Relaxed crystal structures

Bi2Sn2Se5 (P21/m), relaxed in r2SCAN+rVV10:
{"group": "P2_1/m", "cell": {"a": 6.239, "b": 4.168, "c": 19.441, "beta": 93.43}, "sites": [["Sn", "2e", 0.2761, 0.25, 0.9712], ["Sn", "2e", 0.9187, 0.75, 0.8198], ["Bi", "2e", 0.4575, 0.25, 0.7522], ["Bi", "2e", 0.0977, 0.75, 0.5909], ["Se", "2e", 0.8579, 0.25, 0.9267], ["Se", "2e", 0.3324, 0.75, 0.8653], ["Se", "2e", 0.0335, 0.25, 0.7171], ["Se", "2e", 0.5295, 0.75, 0.6587], ["Se", "2e", 0.2687, 0.25, 0.5169]]}

Ni2Co2Se5 (P63/mmc), relaxed in r2SCAN+rVV10:
{"group": "P6_3/mmc", "cell": {"a": 3.561, "c": 26.537}, "sites": [["Ni", "4e", 0, 0, 0.1978], ["Co", "4e", 0, 0, 0.0942], ["Se", "2c", "1/3", "2/3", 0.25], ["Se", "4f", "1/3", "2/3", 0.6438], ["Se", "4f", "1/3", "2/3", 0.0497]]}

Zn2In2Se5 (P3m1), relaxed in r2SCAN+U+rVV10:
{"group": "P3m1", "cell": {"a": 4.031, "c": 16.058}, "sites": [["Se", "1a", 0, 0, 0], ["In", "1b", "1/3", "2/3", 0.072], ["Se", "1b", "1/3", "2/3", 0.2337], ["In", "1a", 0, 0, 0.3307], ["Se", "1c", "2/3", "1/3", 0.4169], ["Zn", "1c", "2/3", "1/3", 0.578], ["Se", "1a", 0, 0, 0.6185], ["Zn", "1a", 0, 0, 0.7787], ["Se", "1b", "1/3", "2/3", 0.823]]}

Zn2In2Se5 (P-3m1), no spin, relaxed in r2SCAN+rVV10:
{"group": "P-3m1", "cell": {"a": 4.045, "c": 32.374}, "sites": [["Se", "2d", "1/3", "2/3", 0.0477], ["In", "2d", "2/3", "1/3", 0.0851], ["Se", "2d", "2/3", "1/3", 0.1638], ["In", "2d", "1/3", "2/3", 0.2135], ["Se", "2c", 0, 0, 0.2554], ["Zn", "2c", 0, 0, 0.3364], ["Se", "2d", "1/3", "2/3", 0.3552], ["Zn", "2d", "1/3", "2/3", 0.4364], ["Se", "2d", "2/3", "1/3", 0.4544]]}

Mg2In2Se5 (R3m), relaxed in r2SCAN+rVV10:
{"group": "R3m", "cell": {"a": 4.065, "c": 48.13}, "sites": [["Se", "3a", 0, 0, 0], ["In", "3a", 0, 0, 0.3573], ["Se", "3a", 0, 0, 0.4106], ["Mg", "3a", 0, 0, 0.1017], ["Se", "3a", 0, 0, 0.8048], ["In", "3a", 0, 0, 0.507], ["Se", "3a", 0, 0, 0.2015], ["Mg", "3a", 0, 0, 0.2585], ["Se", "3a", 0, 0, 0.6078]]}

Mg2In2Se5 (Pm), relaxed in r2SCAN+rVV10:
{"group": "Pm", "cell": {"a": 7.069, "b": 4.024, "c": 16.454, "beta": 99.14}, "sites": [["Se", "1a", 0, 0, 0], ["Se", "1b", 0.4971, 0.5, 0.0028], ["In", "1a", 0.3557, 0, 0.0763], ["In", "1b", 0.8581, 0.5, 0.072], ["Se", "1a", 0.4139, 0, 0.2325], ["Se", "1b", 0.9049, 0.5, 0.2287], ["In", "1a", 0.1118, 0, 0.3192], ["Mg", "1b", 0.6117, 0.5, 0.3205], ["Se", "1a", 0.8228, 0, 0.4085], ["Se", "1b", 0.3196, 0.5, 0.4115], ["Mg", "1a", 0.4754, 0, 0.538], ["Mg", "1b", -0.0083, 0.5, 0.5249], ["Se", "1a", 0.1724, 0, 0.5994], ["Se", "1b", 0.6845, 0.5, 0.5956], ["Mg", "1a", 0.2405, 0, 0.7547], ["In", "1b", 0.7576, 0.5, 0.7558], ["Se", "1a", 0.5989, 0, 0.8187], ["Se", "1b", 0.1095, 0.5, 0.8222]]}

Mg2In2Se5 (R3m), relaxed in r2SCAN+U+rVV10:
{"group": "R3m", "cell": {"a": 8.249, "c": 48.987}, "sites": [["Se", "3a", 0, 0, 0], ["Se", "9b", 0.4986, 0.5014, -0.0011], ["In", "3a", 0, 0, 0.687], ["In", "9b", 0.1677, 0.8323, 0.0224], ["Se", "3a", 0, 0, 0.7399], ["Se", "9b", 0.1663, 0.8337, 0.0745], ["Mg", "3a", 0, 0, 0.1035], ["In", "9b", 0.5011, 0.4989, 0.1049], ["Se", "3a", 0, 0, 0.4657], ["Se", "9b", 0.8352, 0.1648, 0.1316], ["Mg", "3a", 0, 0, 0.5191], ["Mg", "9b", 0.8312, 0.1688, 0.1847], ["Se", "3a", 0, 0, 0.2014], ["Se", "9b", 0.5, 0.5, 0.2019], ["In", "3a", 0, 0, 0.2565], ["Mg", "9b", 0.4958, 0.5042, 0.2552], ["Se", "3a", 0, 0, 0.6077], ["Se", "9b", 0.8304, 0.1696, 0.2735]]}

Mg2In2Se5 (R3m), relaxed in r2SCAN+rVV10:
{"group": "R3m", "cell": {"a": 8.232, "c": 49.012}, "sites": [["Se", "3a", 0, 0, 0], ["Se", "9b", 0.5005, 0.4995, -0.001], ["In", "3a", 0, 0, 0.3548], ["In", "9b", 0.8321, 0.1679, 0.0224], ["Se", "3a", 0, 0, 0.4074], ["Se", "9b", 0.8335, 0.1665, 0.0747], ["Mg", "3a", 0, 0, 0.1035], ["In", "9b", 0.4992, 0.5008, 0.1053], ["Se", "3a", 0, 0, 0.7996], ["Se", "9b", 0.1644, 0.8356, 0.1319], ["Mg", "3a", 0, 0, 0.8532], ["Mg", "9b", 0.1687, 0.8313, 0.1849], ["Se", "3a", 0, 0, 0.2022], ["Se", "9b", 0.4995, 0.5005, 0.2028], ["In", "3a", 0, 0, 0.2573], ["Mg", "9b", 0.4955, 0.5045, 0.2561], ["Se", "3a", 0, 0, 0.609], ["Se", "9b", 0.8304, 0.1696, 0.2747]]}

Cd2In2Se5 (R3m), relaxed in r2SCAN+U+rVV10:
{"group": "R3m", "cell": {"a": 8.343, "c": 49.483}, "sites": [["Se", "3a", 0, 0, 0], ["Se", "9b", 0.5, 0.5, -0.0013], ["In", "3a", 0, 0, 0.3538], ["In", "9b", 0.8314, 0.1686, 0.0212], ["Se", "3a", 0, 0, 0.406], ["Se", "9b", 0.8313, 0.1687, 0.0731], ["Cd", "3a", 0, 0, 0.1034], ["In", "9b", 0.4999, 0.5001, 0.103], ["Se", "3a", 0, 0, 0.7971], ["Se", "9b", 0.169, 0.831, 0.1298], ["Cd", "3a", 0, 0, 0.8513], ["Cd", "9b", 0.1692, 0.8308, 0.1835], ["Se", "3a", 0, 0, 0.2031], ["Se", "9b", 0.4998, 0.5002, 0.2036], ["In", "3a", 0, 0, 0.2572], ["Cd", "9b", 0.4956, 0.5044, 0.2576], ["Se", "3a", 0, 0, 0.6129], ["Se", "9b", 0.835, 0.165, 0.2766]]}

Cd2In2Se5 (R3m), no spin, relaxed in r2SCAN+rVV10:
{"group": "R3m", "cell": {"a": 8.343, "c": 49.483}, "sites": [["Se", "3a", 0, 0, 0], ["Se", "9b", 0.4999, 0.5001, -0.0013], ["In", "3a", 0, 0, 0.3539], ["In", "9b", 0.8314, 0.1686, 0.0212], ["Se", "3a", 0, 0, 0.406], ["Se", "9b", 0.8313, 0.1687, 0.0732], ["Cd", "3a", 0, 0, 0.1034], ["In", "9b", 0.4999, 0.5001, 0.1031], ["Se", "3a", 0, 0, 0.7971], ["Se", "9b", 0.1691, 0.8309, 0.1298], ["Cd", "3a", 0, 0, 0.8513], ["Cd", "9b", 0.1693, 0.8307, 0.1835], ["Se", "3a", 0, 0, 0.2031], ["Se", "9b", 0.4999, 0.5001, 0.2036], ["In", "3a", 0, 0, 0.2572], ["Cd", "9b", 0.4956, 0.5044, 0.2576], ["Se", "3a", 0, 0, 0.6129], ["Se", "9b", 0.835, 0.165, 0.2766]]}

Cd2In2Se5 (R3m), relaxed in r2SCAN+rVV10:
{"group": "R3m", "cell": {"a": 8.343, "c": 49.483}, "sites": [["Se", "3a", 0, 0, 0], ["Se", "9b", 0.5, 0.5, -0.0013], ["In", "3a", 0, 0, 0.3538], ["In", "9b", 0.8314, 0.1686, 0.0212], ["Se", "3a", 0, 0, 0.406], ["Se", "9b", 0.8313, 0.1687, 0.0731], ["Cd", "3a", 0, 0, 0.1034], ["In", "9b", 0.4999, 0.5001, 0.103], ["Se", "3a", 0, 0, 0.7971], ["Se", "9b", 0.169, 0.831, 0.1298], ["Cd", "3a", 0, 0, 0.8513], ["Cd", "9b", 0.1692, 0.8308, 0.1835], ["Se", "3a", 0, 0, 0.2031], ["Se", "9b", 0.4998, 0.5002, 0.2036], ["In", "3a", 0, 0, 0.2572], ["Cd", "9b", 0.4956, 0.5044, 0.2576], ["Se", "3a", 0, 0, 0.6129], ["Se", "9b", 0.835, 0.165, 0.2766]]}

Cd2In2Se5 (C2), relaxed in r2SCAN+rVV10:
{"group": "I2", "cell": {"a": 9.302, "b": 5.866, "c": 9.391, "beta": 90.65}, "sites": [["Cd", "4c", 0.2116, 0, 0.3938], ["In", "4c", 0.6014, -0.0353, 0.2084], ["Se", "2b", 0, 0.7264, 0.5], ["Se", "4c", 0.088, 0.2079, 0.1791], ["Se", "4c", 0.3209, 0.2609, 0.5982]]}

Cd2In2Se5 (Pm), relaxed in r2SCAN+rVV10:
{"group": "Pm", "cell": {"a": 7.209, "b": 4.147, "c": 17.007, "beta": 98.41}, "sites": [["Se", "1a", 0, 0, 0], ["Se", "1b", 0.4999, 0.5, 0.0036], ["In", "1a", 0.3452, 0, 0.0595], ["Cd", "1b", 0.8612, 0.5, 0.0632], ["Se", "1a", 0.4045, 0, 0.218], ["Se", "1b", 0.9058, 0.5, 0.2218], ["In", "1a", 0.0975, 0, 0.3047], ["In", "1b", 0.6038, 0.5, 0.3035], ["Se", "1a", 0.7932, 0, 0.3898], ["Se", "1b", 0.2998, 0.5, 0.3866], ["Cd", "1a", 0.8508, 0, 0.5464], ["Cd", "1b", 0.3482, 0.5, 0.543], ["Se", "1a", 0.2042, 0, 0.6026], ["Se", "1b", 0.7023, 0.5, 0.6082], ["Cd", "1a", 0.2482, 0, 0.7602], ["In", "1b", 0.7655, 0.5, 0.7665], ["Se", "1a", 0.6092, 0, 0.8215], ["Se", "1b", 0.1112, 0.5, 0.8244]]}

Cd2In2Se5 (P21), relaxed in r2SCAN+rVV10:
{"group": "P2_1", "cell": {"a": 7.218, "b": 6.813, "c": 10.989, "beta": 109.06}, "sites": [["Cd", "2a", 0.0326, 0, 0.3843], ["Cd", "2a", 0.249, 0.0228, 0.8166], ["In", "2a", 0.163, 0.509, 0.0015], ["In", "2a", 0.375, 0.5148, 0.3976], ["Se", "2a", 0.03, 0.3951, 0.3972], ["Se", "2a", 0.1899, 0.8904, 0.0278], ["Se", "2a", 0.2738, 0.4065, 0.8105], ["Se", "2a", 0.3851, 0.8958, 0.3831], ["Se", "2a", 0.4278, 0.3499, 0.1999]]}
